Relaxed crystal structures

Co2O3 (P-1), relaxed in r2SCAN+U:
{"group": "P-1", "cell": {"a": 4.861, "b": 4.861, "c": 4.963, "alpha": 101.36, "beta": 99.09, "gamma": 119.73}, "sites": [["Co", "1a", 0, 0, 0], ["Co", "1h", 0.5, 0.5, 0.5], ["Co", "2i", 0.1695, 0.8341, 0.5009], ["O", "2i", 0.0901, 0.4041, 0.2806], ["O", "2i", 0.2244, 0.2312, 0.7171], ["O", "2i", 0.4097, 0.0841, 0.284]]}

Ca3Co5O10 (Cm), relaxed in r2SCAN+U:
{"group": "Cm", "cell": {"a": 5.008, "b": 14.428, "c": 5.577, "beta": 106.25}, "sites": [["Ca", "2a", 0.2, 0, 0.51], ["Ca", "4b", 0.811, 0.1865, 0.51], ["Co", "2a", 0.0002, 0, -0.0112], ["Co", "4b", 0.0083, 0.4, 0.0119], ["Co", "4b", 0.0126, 0.2004, 0.0237], ["O", "2a", 0.3961, 0, 0.184], ["O", "2a", 0.6043, 0, 0.8219], ["O", "4b", 0.8988, 0.1031, 0.2091], ["O", "4b", 0.1269, 0.1099, 0.8111], ["O", "4b", 0.398, 0.202, 0.2139], ["O", "4b", 0.6212, 0.2021, 0.8353]]}

Ca3Co5O10 (P1), relaxed in r2SCAN+U:
{"group": "P1", "cell": {"a": 5.017, "b": 7.566, "c": 5.574, "alpha": 98.81, "beta": 79.56, "gamma": 71.87}, "sites": [["Ca", "1a", 0.692, 0.501, 0.5], ["Ca", "1a", 0.4951, 0.1207, 0.4893], ["Ca", "1a", 0.1129, 0.851, 0.4933], ["Co", "1a", -0.016, 0.0061, 0.0089], ["Co", "1a", 0.3793, 0.2058, 0.0051], ["Co", "1a", 0.5948, 0.7993, -0.0086], ["Co", "1a", 0.7909, 0.4004, -0.0159], ["Co", "1a", 0.1914, 0.5978, -0.0119], ["O", "1a", 0.2814, 0.0261, 0.1984], ["O", "1a", 0.6903, 0.978, 0.8063], ["O", "1a", 0.6388, 0.2625, 0.1984], ["O", "1a", 0.34, 0.7499, 0.7906], ["O", "1a", 0.8653, 0.8299, 0.1907], ["O", "1a", 0.1071, 0.1686, 0.8084], ["O", "1a", 0.0647, 0.4341, 0.1703], ["O", "1a", 0.9163, 0.5716, 0.8014], ["O", "1a", 0.4769, 0.6293, 0.1753], ["O", "1a", 0.5055, 0.3648, 0.8036]]}

Co8O9 (P-31m), relaxed in r2SCAN+U:
{"group": "P-31m", "cell": {"a": 5.132, "c": 7.169}, "sites": [["Co", "2c", "1/3", "2/3", 0], ["Co", "6k", 0.3237, 0, 0.3259], ["O", "6k", 0.6307, 0, 0.1553], ["O", "1b", 0, 0, 0.5], ["O", "2d", "1/3", "2/3", 0.5]]}
